Relaxed structures from a DFT study of interstitial C in HfZrO4 (P21)

They can include metastable forms and reference structures, such as a clean host or a free molecule. Learned potentials proposed many of the starting structures, and made any amorphous part.

A periodic cell (CHf16O64Zr16, charge +2), relaxed in r2SCAN:
97
Lattice="-0.0046 0 10.5321 10.0993 0 5.2652 -0.0023 10.1551 5.266" pbc="T T T"
O 2.196 0.817 1.874
Zr 1.149 2.556 2.522
O 2.895 3.222 3.314
O 0.209 1.283 3.846
O 5.224 1.252 3.837
O 0.192 6.353 3.855
O 0.211 3.826 4.073
O 7.891 0.74 4.535
O 2.86 0.708 4.552
O 2.859 5.839 4.557
Hf 3.883 2.515 5.079
Hf 6.223 0.016 5.421
Hf 1.2 5.086 5.437
O 7.238 3.257 5.941
O 2.238 3.295 5.966
O 2.23 8.404 5.986
O 4.859 1.282 6.46
O 9.933 1.301 6.455
O 4.846 6.335 6.456
O 4.884 3.809 6.658
O 2.163 0.691 7.17
O 7.221 0.717 7.165
O 7.15 5.733 7.223
O 2.166 5.783 7.278
Zr 1.21 2.528 7.719
Zr 6.274 2.549 7.709
Zr 1.184 7.658 7.705
Zr 6.212 7.594 7.756
Zr 8.919 0.02 8.048
Zr 3.903 5.015 7.995
Zr 3.861 10.145 8.035
Zr 3.86 0.023 8.064
Zr 8.879 5.101 8.104
O 2.917 3.227 8.62
O 7.976 3.229 8.601
O 7.95 8.313 8.59
O 2.885 8.279 8.653
O 0.187 1.265 9.119
O 5.252 1.284 9.125
O 5.102 6.34 9.142
O 0.153 6.383 9.098
O 0.152 3.777 9.298
O 5.284 3.811 9.318
O 0.197 8.904 9.307
O 5.266 8.889 9.323
O 7.923 0.727 9.825
O 2.842 0.8 9.819
O 7.873 5.849 9.829
Hf 3.993 2.5 10.325
O 2.809 5.663 10.25
Hf 8.949 2.538 10.372
Hf 8.919 7.638 10.357
Hf 3.926 7.691 10.409
Hf 0.753 5.138 10.621
Hf 1.178 0.022 10.687
Hf 6.231 5.072 10.723
Hf 1.184 10.138 10.689
O 7.332 3.325 11.235
O 2.309 3.649 11.197
O 7.247 8.383 11.226
O 2.179 8.3 11.252
C 2.897 4.946 11.478
O 4.873 1.222 11.706
O 9.932 1.274 11.714
O 4.908 6.403 11.746
O 9.926 6.362 11.708
O 5.007 3.724 11.933
O 9.962 3.813 11.932
O 4.842 8.92 11.91
O 9.917 8.915 11.905
O 7.234 0.688 12.419
O 2.004 5.602 12.424
O 7.213 5.817 12.452
Zr 6.276 2.489 12.999
Zr 1.137 7.676 13.025
Zr 6.217 7.654 12.99
Zr 8.925 0.006 13.31
Zr 8.884 5.069 13.255
Zr 3.964 5.034 13.368
O 7.94 3.247 13.857
O 2.872 8.327 13.87
O 7.93 8.346 13.869
O 5.308 6.37 14.422
O 5.253 3.798 14.605
O 0.202 8.895 14.58
O 5.221 8.906 14.578
O 7.971 5.774 15.121
Hf 8.88 2.497 15.604
Hf 3.886 7.614 15.624
Hf 8.879 7.676 15.602
Hf 6.243 5.091 15.954
Hf 6.242 10.124 15.954
O 7.215 8.322 16.495
O 9.765 6.418 17.048
O 9.878 3.821 17.17
O 4.869 8.862 17.208
O 9.913 8.91 17.182

A periodic cell (CHf16O64Zr16, charge +4), relaxed in r2SCAN:
97
Lattice="-0.0046 0 10.5321 10.0993 0 5.2652 -0.0023 10.1551 5.266" pbc="T T T"
O 2.213 0.782 1.869
Zr 1.048 2.646 2.725
O 2.85 3.293 3.359
O 0.152 6.304 3.823
O 0.192 1.269 3.933
O 5.308 1.288 3.886
O 0.157 3.833 4.149
O 2.846 0.764 4.521
O 7.987 0.705 4.594
Hf 3.892 2.563 5.096
Hf 1.17 5.118 5.456
O 7.332 3.322 5.938
O 2.238 3.326 6.01
O 2.128 8.406 5.973
O 4.892 1.278 6.422
O 4.829 6.362 6.437
O 9.944 1.276 6.53
O 4.892 3.814 6.61
O 2.211 0.737 7.232
O 7.203 0.68 7.174
O 2.162 5.832 7.185
O 7.185 5.783 7.16
Zr 6.325 2.565 7.622
Zr 1.212 2.558 7.731
Zr 1.172 7.636 7.742
Zr 6.218 7.601 7.709
Zr 3.875 5.111 7.997
Zr 8.887 5.069 8.011
Zr 8.888 0.04 8.118
Zr 4.018 10.116 8.185
O 8.066 3.147 8.54
O 7.87 8.331 8.598
O 2.87 8.364 8.619
O 2.971 3.244 8.697
O 0.221 1.214 9.128
O 5.204 1.296 9.102
O 0.168 6.37 9.129
O 5.193 6.377 9.124
O 5.473 3.913 9.177
O 0.192 8.912 9.329
O 5.236 8.894 9.34
O 0.265 3.794 9.358
O 2.847 5.78 9.82
O 7.882 5.77 9.775
O 7.883 0.75 9.858
O 2.736 0.869 10.221
Hf 4.263 2.713 10.194
Hf 8.816 7.514 10.332
Hf 8.885 2.543 10.431
Hf 3.845 7.589 10.354
Hf 1.074 5.223 10.626
Hf 6.216 5.181 10.717
Hf 1.186 10.142 10.733
Hf 6.282 10.15 10.682
O 7.2 3.31 11.21
O 7.19 8.295 11.21
C 2.504 1.476 11.335
O 2.201 8.343 11.252
O 2.383 2.75 11.352
O 4.844 1.324 11.73
O 9.892 6.35 11.728
O 9.93 1.279 11.754
O 4.84 3.888 11.84
O 4.829 6.395 11.761
O 4.87 8.899 11.914
O 9.811 8.868 11.932
O 9.926 3.811 11.962
O 2.135 5.733 12.386
O 7.215 5.802 12.439
O 7.185 0.747 12.456
Zr 6.237 2.597 12.994
Zr 1.175 7.583 13
Zr 6.235 7.633 13.024
Zr 3.942 10.117 13.199
Zr 8.875 0.002 13.278
Zr 3.848 5.133 13.338
Zr 8.902 5.077 13.322
O 7.978 3.221 13.87
O 7.918 8.368 13.884
O 2.804 8.465 13.923
O 5.205 6.388 14.406
O 5.233 3.835 14.541
O 0.062 8.777 14.544
O 5.198 8.928 14.588
O 2.794 5.908 15.048
O 7.888 5.851 15.068
Hf 8.981 2.514 15.618
Hf 3.837 7.657 15.627
Hf 8.889 7.663 15.619
Hf 6.21 5.111 15.926
Hf 0.838 9.92 15.903
Hf 6.213 10.149 15.979
O 7.228 8.392 16.498
O 9.852 6.382 16.974
O 10.086 3.847 17.188
O 4.836 8.906 17.198
O 9.929 8.892 17.204

A periodic cell (CHf16O64Zr16), relaxed in r2SCAN:
97
Lattice="-0.0046 0 10.5321 10.0993 0 5.2652 -0.0023 10.1551 5.266" pbc="T T T"
O 1.983 0.372 1.933
Zr 1.109 2.387 2.374
Zr 3.846 0.113 2.798
C 3.24 2.4 2.986
O 2.71 3.516 3.377
O 0.211 6.333 3.843
O 0.176 1.249 3.88
O 5.438 1.254 3.996
O 0.171 3.799 4.077
O 7.989 0.684 4.59
O 2.867 0.82 4.587
O 2.888 5.854 4.551
Hf 4.02 2.527 5.174
Hf 1.157 0.003 5.436
Hf 1.205 5.073 5.413
O 2.262 3.278 5.938
O 2.152 8.257 5.886
O 7.244 3.256 5.951
O 9.873 1.25 6.435
O 4.882 1.277 6.518
O 4.87 6.366 6.467
O 4.922 3.83 6.699
O 2.169 0.697 7.178
O 7.217 0.681 7.206
O 2.17 5.774 7.184
O 7.235 5.795 7.192
Zr 1.206 2.546 7.713
Zr 1.202 7.646 7.705
Zr 6.219 7.655 7.729
Zr 6.259 2.544 7.765
Zr 3.883 0.014 8.073
Zr 3.877 5.1 8.067
Zr 8.953 5.067 8.053
O 2.917 3.238 8.599
O 7.957 3.237 8.605
O 2.898 8.337 8.6
O 7.941 8.316 8.6
O 0.205 1.273 9.102
O 5.237 1.294 9.149
O 0.201 6.355 9.113
O 5.25 6.37 9.13
O 0.21 3.813 9.298
O 0.202 8.883 9.324
O 5.228 8.922 9.305
O 5.255 3.828 9.351
O 7.903 0.744 9.825
O 2.871 5.815 9.83
O 7.917 5.792 9.83
O 2.862 0.72 9.855
Hf 3.881 7.647 10.331
Hf 8.945 7.593 10.341
Hf 3.879 2.553 10.355
Hf 8.917 2.551 10.376
Hf 6.239 0.014 10.704
Hf 1.184 5.066 10.69
Hf 6.247 5.093 10.702
Hf 6.271 10.146 10.705
O 2.166 3.229 11.198
O 7.225 3.287 11.24
O 7.252 8.312 11.203
O 2.213 8.385 11.213
O 4.866 1.285 11.733
O 9.909 1.272 11.723
O 9.914 6.32 11.71
O 4.88 6.396 11.733
O 9.94 3.798 11.924
O 9.87 8.85 11.889
O 4.88 8.914 11.915
O 4.8 3.845 11.961
O 2.205 5.813 12.421
O 7.207 0.719 12.46
O 7.206 5.784 12.468
Zr 6.171 2.559 13.034
Zr 1.205 7.625 12.976
Zr 6.264 7.671 12.979
Zr 8.91 0.008 13.322
Zr 8.938 5.084 13.313
Zr 3.957 5.273 13.326
Zr 8.927 10.134 13.327
O 2.932 8.311 13.846
O 7.925 3.24 13.869
O 7.964 8.313 13.877
O 5.3 6.426 14.422
O 0.198 8.856 14.548
O 5.216 3.884 14.596
O 5.263 8.929 14.583
O 7.938 5.8 15.106
Hf 8.924 2.55 15.591
Hf 8.942 7.608 15.629
Hf 3.898 7.654 15.642
Hf 1.153 10.1 15.911
Hf 6.263 5.099 15.991
O 7.247 8.359 16.485
O 9.939 6.352 16.988
O 9.894 3.816 17.144
O 4.836 8.925 17.191
O 9.924 8.89 17.177

A periodic cell (CHf16O64Zr16, charge -2), relaxed in r2SCAN:
97
Lattice="-0.0046 0 10.5321 10.0993 0 5.2652 -0.0023 10.1551 5.266" pbc="T T T"
O 2.079 0.526 2.071
Zr 1.146 2.521 2.437
Zr 3.886 0.018 2.856
O 2.885 3.004 3.452
O 0.193 1.306 3.932
O 5.28 1.27 3.927
O 0.196 6.41 3.857
O 0.209 3.867 4.049
O 2.851 5.746 4.468
O 7.909 0.772 4.589
O 2.919 0.681 4.67
Hf 3.911 2.537 5.165
Hf 1.196 5.116 5.424
Hf 6.252 0.009 5.473
Hf 1.177 0.061 5.465
O 2.191 8.316 5.926
O 2.209 3.296 5.997
O 7.237 3.261 5.955
O 4.874 1.274 6.525
O 9.815 1.271 6.544
O 4.827 6.354 6.474
O 4.876 3.827 6.681
O 7.196 0.708 7.233
O 2.166 5.804 7.163
O 7.179 5.783 7.194
O 2.146 0.741 7.253
Zr 6.253 2.58 7.749
Zr 6.228 7.635 7.746
Zr 1.227 7.678 7.722
Zr 1.194 2.609 7.775
Zr 3.889 0.018 8.084
Zr 8.915 0.022 8.099
Zr 3.869 5.108 8.088
Zr 8.915 5.139 8.066
O 2.937 3.239 8.616
O 7.962 3.264 8.618
O 2.934 8.34 8.602
O 7.955 8.349 8.607
O 5.234 6.363 9.123
O 0.129 6.452 9.083
O 0.19 1.327 9.174
O 5.291 1.292 9.171
O 5.264 3.843 9.336
O 0.239 3.908 9.332
O 0.188 8.94 9.352
O 5.26 8.895 9.365
O 2.781 5.98 9.733
O 7.915 5.851 9.831
O 2.974 0.578 9.864
O 7.917 0.74 9.878
Hf 3.888 2.517 10.4
Hf 8.963 2.575 10.378
Hf 3.863 7.641 10.391
Hf 8.946 7.664 10.379
Hf 6.201 0.012 10.725
Hf 6.249 5.083 10.71
Hf 1.131 5.299 10.714
Hf 1.222 0.071 10.752
O 1.875 2.462 10.982
O 2.179 8.445 11.22
O 7.268 8.375 11.238
O 7.32 3.287 11.255
C 2.395 3.748 11.46
O 4.867 6.324 11.679
O 9.919 6.385 11.715
O 4.832 1.276 11.799
O 9.903 1.342 11.792
O 9.941 3.859 11.935
O 9.93 8.911 11.949
O 5.062 3.784 11.964
O 4.87 8.875 11.958
O 2.179 6.084 12.373
O 7.202 0.704 12.479
O 7.239 5.809 12.451
Zr 6.187 7.577 13.023
Zr 1.164 7.742 13.017
Zr 6.29 2.545 13.069
Zr 3.588 4.75 13.073
Zr 8.942 5.132 13.323
Zr 8.923 0.065 13.37
O 7.993 3.272 13.894
O 2.902 8.343 13.862
O 7.913 8.338 13.874
O 5.298 6.371 14.445
O 5.213 3.8 14.597
O 5.243 8.899 14.61
O 0.195 8.97 14.636
O 7.917 5.818 15.116
Hf 3.871 7.563 15.56
Hf 8.891 7.674 15.613
Hf 8.978 2.61 15.661
Hf 6.184 5.098 15.931
O 7.227 8.365 16.502
O 9.825 6.457 17.046
O 9.854 3.869 17.167
O 4.874 8.898 17.228
O 9.895 8.975 17.208

A periodic cell (CHf16O64Zr16, charge -1, atomic moments summing to 0.7 μB), relaxed in r2SCAN:
97
Lattice="-0.0046 0 10.5321 10.0993 0 5.2652 -0.0023 10.1551 5.266" pbc="T T T"
O 2.293 1.048 1.906
Zr 1.124 2.751 2.475
O 2.867 3.307 3.376
O 5.255 1.291 3.903
O 0.231 1.369 3.876
O 0.182 6.402 3.863
O 0.178 3.895 4.064
O 2.909 0.736 4.637
O 7.912 0.742 4.564
O 2.872 5.811 4.569
Hf 3.885 2.549 5.101
Hf 1.18 0.035 5.408
Hf 6.23 0.024 5.45
Hf 1.188 5.128 5.464
O 2.119 8.233 5.828
O 2.192 3.285 5.967
O 7.235 3.278 5.955
O 4.862 1.291 6.492
O 9.926 1.357 6.473
O 4.854 6.353 6.465
O 4.874 3.823 6.687
O 2.13 0.698 7.204
O 7.237 0.706 7.181
O 2.151 5.767 7.209
O 7.198 5.81 7.18
C 1.727 10.032 7.621
Zr 6.242 2.541 7.746
Zr 1.182 2.568 7.729
Zr 6.208 7.636 7.724
Zr 1.235 7.751 7.696
Zr 9.027 0.038 8.03
Zr 3.856 0.02 8.066
Zr 3.863 5.108 8.087
Zr 8.897 5.155 8.07
Zr 3.854 10.032 8.125
O 2.898 3.219 8.609
O 7.957 3.273 8.589
O 3.088 7.992 8.563
O 7.938 8.319 8.578
O 0.157 1.311 9.118
O 5.219 1.274 9.128
O 0.216 6.409 9.128
O 5.293 6.326 9.157
O 0.197 3.852 9.32
O 5.26 8.895 9.335
O 5.239 3.795 9.355
O 0.138 8.917 9.353
O 7.918 0.773 9.811
O 7.91 5.786 9.846
O 2.833 0.696 9.867
O 2.91 5.732 9.896
Hf 8.894 7.627 10.338
Hf 3.854 2.536 10.39
Hf 8.923 2.573 10.358
Hf 3.906 7.576 10.395
Hf 6.235 0.027 10.678
Hf 1.161 5.14 10.68
Hf 6.222 5.064 10.717
O 2.18 3.346 11.236
O 7.242 3.27 11.229
O 7.16 8.304 11.18
O 2.189 8.351 11.168
O 4.891 1.278 11.711
O 9.9 1.304 11.721
O 9.92 6.386 11.744
O 4.858 6.334 11.761
O 9.697 8.874 11.788
O 9.913 3.84 11.928
O 4.849 8.904 11.935
O 4.856 3.801 11.955
O 7.206 0.704 12.45
O 2.126 5.799 12.471
O 7.217 5.791 12.459
Zr 6.213 2.53 13.011
Zr 6.247 7.648 12.992
Zr 1.172 7.662 12.981
Zr 8.921 0.033 13.308
Zr 3.857 5.098 13.337
Zr 8.946 5.136 13.323
O 2.915 8.308 13.827
O 7.937 3.263 13.86
O 7.937 8.339 13.856
O 5.24 6.362 14.402
O 0.184 8.928 14.543
O 5.233 3.83 14.601
O 5.248 8.906 14.582
O 7.911 5.822 15.101
Hf 8.912 2.571 15.6
Hf 3.891 7.615 15.601
Hf 8.904 7.644 15.618
Hf 6.22 5.082 15.966
Hf 1.104 10.117 15.967
O 7.229 8.37 16.49
O 9.891 6.41 17.002
O 9.866 3.903 17.166
O 4.834 8.883 17.16
O 9.916 8.928 17.18

A periodic cell (CHf16O64Zr16, charge +1, atomic moments summing to 0.7 μB), relaxed in r2SCAN:
97
Lattice="-0.0046 0 10.5321 10.0993 0 5.2652 -0.0023 10.1551 5.266" pbc="T T T"
O 2.006 0.488 1.926
Zr 0.972 2.428 2.34
Zr 3.866 0.089 2.798
O 2.735 3.461 3.35
O 0.162 1.248 3.858
O 0.215 6.338 3.86
O 5.369 1.27 3.97
O 0.213 3.792 4.033
O 2.892 5.836 4.543
O 7.957 0.701 4.564
O 2.862 0.847 4.576
Hf 4.023 2.522 5.263
Hf 1.173 0 5.428
Hf 1.206 5.088 5.42
O 7.215 3.231 5.939
O 2.27 3.298 5.931
O 2.176 8.295 5.912
O 9.835 1.251 6.427
O 4.894 1.259 6.532
O 4.872 6.35 6.467
O 4.919 3.812 6.729
O 2.186 0.716 7.168
O 7.211 0.67 7.209
O 2.178 5.789 7.178
O 7.231 5.786 7.186
Zr 1.196 2.543 7.715
Zr 1.204 7.644 7.719
Zr 6.231 7.645 7.726
Zr 6.278 2.532 7.787
Zr 3.878 5.102 8.076
Zr 8.943 5.097 8.064
O 7.979 3.245 8.599
O 2.898 3.251 8.613
O 7.952 8.307 8.602
O 2.894 8.366 8.612
O 0.194 1.271 9.098
O 5.228 1.286 9.146
O 0.209 6.352 9.123
O 5.252 6.367 9.134
O 0.206 3.81 9.292
O 0.202 8.879 9.334
O 5.241 8.92 9.306
O 5.255 3.82 9.361
O 2.856 0.721 9.84
O 7.895 0.755 9.826
O 2.866 5.826 9.831
O 7.923 5.795 9.83
Hf 3.874 2.542 10.347
Hf 8.954 7.606 10.35
Hf 3.887 7.653 10.336
Hf 8.929 2.547 10.369
Hf 6.237 0.005 10.701
Hf 1.188 5.069 10.681
Hf 6.25 5.091 10.699
Hf 6.269 10.145 10.698
O 2.154 3.212 11.236
O 7.233 3.283 11.229
O 7.268 8.334 11.213
O 2.223 8.389 11.225
O 4.871 1.277 11.72
O 9.919 1.268 11.711
O 9.917 6.334 11.724
O 4.883 6.395 11.732
O 9.942 3.804 11.905
O 4.883 8.906 11.913
O 9.896 8.864 11.905
O 4.809 3.836 11.969
O 2.202 5.789 12.426
O 7.209 0.724 12.458
O 7.208 5.786 12.462
Zr 6.203 2.551 13.009
Zr 1.21 7.617 12.983
Zr 6.266 7.67 12.98
Zr 8.942 5.098 13.312
Zr 3.973 5.285 13.314
Zr 8.906 10.112 13.336
Zr 3.877 10.15 13.344
C 3.253 2.417 13.465
O 7.917 3.258 13.856
O 2.937 8.292 13.854
O 7.968 8.298 13.887
O 5.312 6.416 14.422
O 5.163 3.864 14.614
O 0.206 8.863 14.558
O 5.264 8.916 14.589
O 7.941 5.787 15.11
Hf 8.894 2.55 15.563
Hf 8.948 7.601 15.642
Hf 3.9 7.642 15.652
Hf 1.162 10.112 15.922
Hf 6.261 5.084 15.982
O 7.259 8.361 16.494
O 9.944 6.341 16.998
O 9.847 3.812 17.123
O 4.848 8.914 17.198
O 9.935 8.883 17.184
Zr 8.914 10.15 18.577

A periodic cell (CHf16O64Zr16, charge +3, atomic moments summing to 0.8 μB), relaxed in r2SCAN:
97
Lattice="-0.0046 0 10.5321 10.0993 0 5.2652 -0.0023 10.1551 5.266" pbc="T T T"
O 2.234 0.815 1.82
Zr 1.068 2.624 2.684
O 2.86 3.289 3.342
O 0.162 6.315 3.833
O 0.201 1.269 3.927
O 5.291 1.29 3.879
O 0.172 3.827 4.135
O 2.842 0.766 4.514
O 2.812 5.89 4.53
O 7.962 0.711 4.597
Hf 3.89 2.564 5.091
Hf 1.174 5.111 5.455
O 7.314 3.312 5.946
O 2.232 3.313 5.997
O 2.14 8.403 5.974
O 4.872 1.283 6.432
O 4.836 6.364 6.446
O 9.846 1.272 6.575
O 4.89 3.819 6.616
O 2.201 0.72 7.229
O 7.173 0.669 7.195
O 2.165 5.821 7.188
O 7.19 5.782 7.172
Zr 6.306 2.564 7.648
Zr 1.218 2.554 7.74
Zr 1.177 7.634 7.737
Zr 6.22 7.61 7.719
Zr 3.878 5.101 8.015
Zr 8.892 5.071 8.027
Zr 8.88 0.035 8.119
Zr 3.991 10.149 8.135
O 8.046 3.164 8.558
O 7.889 8.325 8.602
O 2.871 8.368 8.61
O 2.977 3.239 8.665
O 0.198 1.236 9.135
O 5.237 1.296 9.11
O 0.179 6.362 9.135
O 5.203 6.377 9.129
O 5.438 3.895 9.21
O 0.191 8.906 9.329
O 5.23 8.903 9.332
O 0.258 3.796 9.356
O 2.851 5.784 9.825
O 7.891 5.785 9.79
O 7.898 0.749 9.867
O 2.845 0.857 10.118
Hf 4.221 2.667 10.246
Hf 8.845 7.544 10.338
Hf 3.853 7.604 10.349
Hf 8.903 2.545 10.426
Hf 1.09 5.196 10.637
Hf 6.221 5.167 10.715
Hf 1.187 10.144 10.726
Hf 6.262 10.154 10.689
C 2.257 1.493 11.158
O 7.224 3.314 11.221
O 2.197 8.338 11.243
O 7.193 8.301 11.21
O 2.332 2.823 11.258
O 4.889 1.317 11.738
O 9.895 6.347 11.73
O 9.936 1.277 11.754
O 4.833 6.394 11.754
O 4.854 3.877 11.859
O 4.86 8.908 11.924
O 9.818 8.866 11.94
O 9.932 3.809 11.964
O 2.137 5.724 12.398
O 7.212 5.799 12.449
O 7.208 0.74 12.462
Zr 6.247 2.589 12.996
Zr 1.177 7.594 13.004
Zr 6.229 7.637 13.019
Zr 3.934 10.132 13.237
Zr 8.894 0.001 13.295
Zr 3.855 5.13 13.339
Zr 8.906 5.08 13.325
O 7.977 3.228 13.876
O 7.918 8.349 13.889
O 2.837 8.423 13.902
O 5.214 6.384 14.409
O 5.238 3.835 14.549
O 0.098 8.81 14.549
O 5.21 8.924 14.596
O 7.898 5.838 15.081
Hf 8.967 2.519 15.627
Hf 3.84 7.655 15.633
Hf 8.898 7.653 15.625
Hf 6.212 5.109 15.938
Hf 0.869 9.986 15.949
Hf 6.226 10.15 15.982
O 7.234 8.38 16.503
O 9.865 6.373 16.98
O 10.057 3.84 17.194
O 4.846 8.906 17.198
O 9.927 8.889 17.2

A periodic cell (CHf16O64Zr16, charge +4), relaxed in r2SCAN:
97
Lattice="-0.0046 0 10.5321 10.0993 0 5.2652 -0.0023 10.1551 5.266" pbc="T T T"
O 2.286 0.598 1.836
Zr 1.142 2.66 2.538
O 2.908 3.233 3.351
O 0.255 1.287 3.878
O 5.3 1.268 3.915
O 0.173 6.34 3.859
O 0.217 3.839 4.046
O 2.835 5.861 4.531
O 2.854 0.731 4.597
O 7.952 0.737 4.582
Hf 3.896 2.563 5.119
Hf 1.177 5.104 5.433
Hf 6.304 0.006 5.505
O 2.204 3.297 5.969
O 7.277 3.288 5.963
O 2.146 8.403 5.968
O 4.858 6.39 6.444
O 4.881 1.273 6.482
O 9.96 1.283 6.514
O 4.878 3.828 6.638
O 7.217 0.718 7.237
O 2.173 5.84 7.165
O 7.202 5.797 7.174
O 2.183 0.733 7.273
Zr 1.167 2.563 7.713
Zr 6.265 2.577 7.718
Zr 1.184 7.627 7.73
Zr 6.227 7.593 7.745
Zr 8.913 5.096 8.031
Zr 3.898 5.162 7.979
Zr 8.936 0.043 8.123
Zr 4.005 9.992 8.4
O 7.991 3.224 8.598
O 2.908 3.282 8.578
O 7.86 8.367 8.623
O 2.909 8.247 8.679
O 0.191 1.228 9.13
O 0.233 6.354 9.148
O 5.225 6.388 9.13
O 5.119 1.355 9.216
O 5.358 3.931 9.235
O 0.223 3.798 9.325
O 0.227 8.909 9.331
O 5.251 8.847 9.482
O 7.9 5.809 9.797
O 7.936 0.766 9.86
O 2.93 5.686 9.86
O 2.787 0.783 10.204
Hf 3.962 2.881 10.215
Hf 8.941 2.578 10.37
Hf 8.846 7.548 10.36
Hf 3.854 7.509 10.453
Hf 1.192 5.063 10.706
Hf 6.274 5.11 10.731
Hf 1.164 10.152 10.761
O 2.231 3.256 11.266
O 7.265 3.292 11.252
O 7.245 8.339 11.273
O 2.216 8.37 11.272
C 3.137 0.87 11.436
O 9.912 6.368 11.747
O 4.322 1.255 11.762
O 9.882 1.281 11.756
O 4.89 6.319 11.776
O 4.91 3.784 11.896
O 9.919 3.829 11.915
O 9.848 8.892 11.936
O 4.888 8.869 12.005
O 7.028 0.746 12.431
O 2.192 5.816 12.435
O 7.257 5.799 12.456
Zr 1.182 7.61 13.008
Zr 6.319 2.621 13.072
Zr 6.272 7.602 13.051
Zr 8.831 0.011 13.29
Zr 3.874 5.077 13.34
Zr 8.967 5.111 13.338
Zr 3.935 10.139 13.262
O 7.98 3.26 13.894
O 7.924 8.4 13.942
O 2.808 8.463 13.947
O 5.22 6.358 14.407
O 5.261 3.821 14.582
O 0.049 8.835 14.552
O 5.2 8.905 14.625
O 7.914 5.851 15.074
Hf 3.822 7.622 15.627
Hf 8.985 7.609 15.63
Hf 8.962 2.553 15.652
Hf 6.24 5.103 15.95
Hf 0.847 10.005 15.904
Hf 6.348 10.021 15.923
O 7.292 8.361 16.511
O 9.92 6.346 17
O 9.932 3.827 17.188
O 9.916 8.893 17.211
O 4.887 8.963 17.263

A periodic cell (CHf16O64Zr16, charge +4), relaxed in r2SCAN:
97
Lattice="-0.0046 0 10.5321 10.0993 0 5.2652 -0.0023 10.1551 5.266" pbc="T T T"
O 2.103 0.695 1.944
Zr 1.215 2.563 2.517
O 2.932 3.233 3.323
O 0.223 1.277 3.89
O 0.181 6.375 3.88
O 0.191 3.822 4.051
O 5.83 1.562 4.217
O 3.035 0.745 4.504
O 2.843 5.82 4.544
O 7.879 0.89 4.725
Hf 3.881 2.583 5.116
Hf 1.236 0.01 5.409
Hf 1.17 5.098 5.416
O 7.202 2.865 5.67
O 2.212 3.296 5.941
O 2.248 8.415 6.025
O 4.795 1.237 6.544
O 9.935 1.255 6.517
O 4.831 6.34 6.457
O 4.971 3.789 6.613
O 7.199 5.723 7.128
O 2.143 0.708 7.16
O 2.127 5.772 7.175
O 7.15 0.586 7.281
Zr 1.188 2.558 7.677
Zr 1.134 7.615 7.715
Zr 6.263 7.606 7.724
Zr 6.186 2.459 7.81
Zr 3.873 5.087 8.024
Zr 3.706 9.96 7.953
Zr 3.83 -0.001 8.101
Zr 8.907 5.111 8.07
O 7.949 3.206 8.512
O 2.908 3.227 8.557
O 2.864 8.234 8.608
O 7.917 8.409 8.62
O 0.191 1.295 9.145
O 0.192 6.37 9.137
O 5.231 6.38 9.115
O 5.218 1.27 9.201
O 0.188 3.869 9.233
O 5.247 3.817 9.285
O 0.21 8.899 9.316
O 5.183 8.984 9.331
O 2.839 0.729 9.838
O 7.913 0.721 9.841
O 2.886 5.772 9.823
O 7.878 5.846 9.79
Hf 8.944 2.525 10.32
Hf 3.801 2.559 10.313
Hf 8.926 7.636 10.325
Hf 3.864 7.592 10.373
Hf 6.186 5.122 10.642
Hf 1.199 5.13 10.691
Hf 6.123 9.988 10.88
O 2.07 3.215 11.165
O 7.229 3.272 11.209
O 7.224 8.289 11.242
O 2.2 8.356 11.215
O 9.916 1.283 11.711
O 4.862 6.353 11.736
O 9.872 6.361 11.741
O 4.79 1.26 11.806
O 4.746 3.839 11.799
O 9.858 3.802 11.919
O 9.893 8.882 11.892
O 4.837 8.832 11.981
O 2.139 5.783 12.431
O 7.175 0.695 12.452
O 7.173 5.68 12.463
Zr 6.091 2.577 12.72
Zr 1.178 7.635 12.992
Zr 6.253 7.577 13.037
Zr 8.943 0.011 13.232
Zr 3.852 5.117 13.317
Zr 8.962 5.175 13.272
Zr 8.927 10.135 13.359
O 7.987 8.244 13.859
O 2.866 8.32 13.896
O 7.749 2.794 14.06
O 5.23 6.363 14.419
O 5.219 3.868 14.505
O 0.17 8.924 14.564
O 5.246 8.88 14.594
C 7.088 2.041 15.06
O 7.918 5.705 15.068
Hf 3.87 7.622 15.619
Hf 8.945 7.607 15.628
Hf 9.308 2.579 15.714
Hf 6.153 5.141 15.899
Hf 1.176 10.121 15.963
Hf 6.233 10.113 15.968
O 7.262 8.32 16.485
O 9.896 6.368 17.007
O 9.906 3.847 17.193
O 4.899 8.845 17.184
O 9.926 8.92 17.167
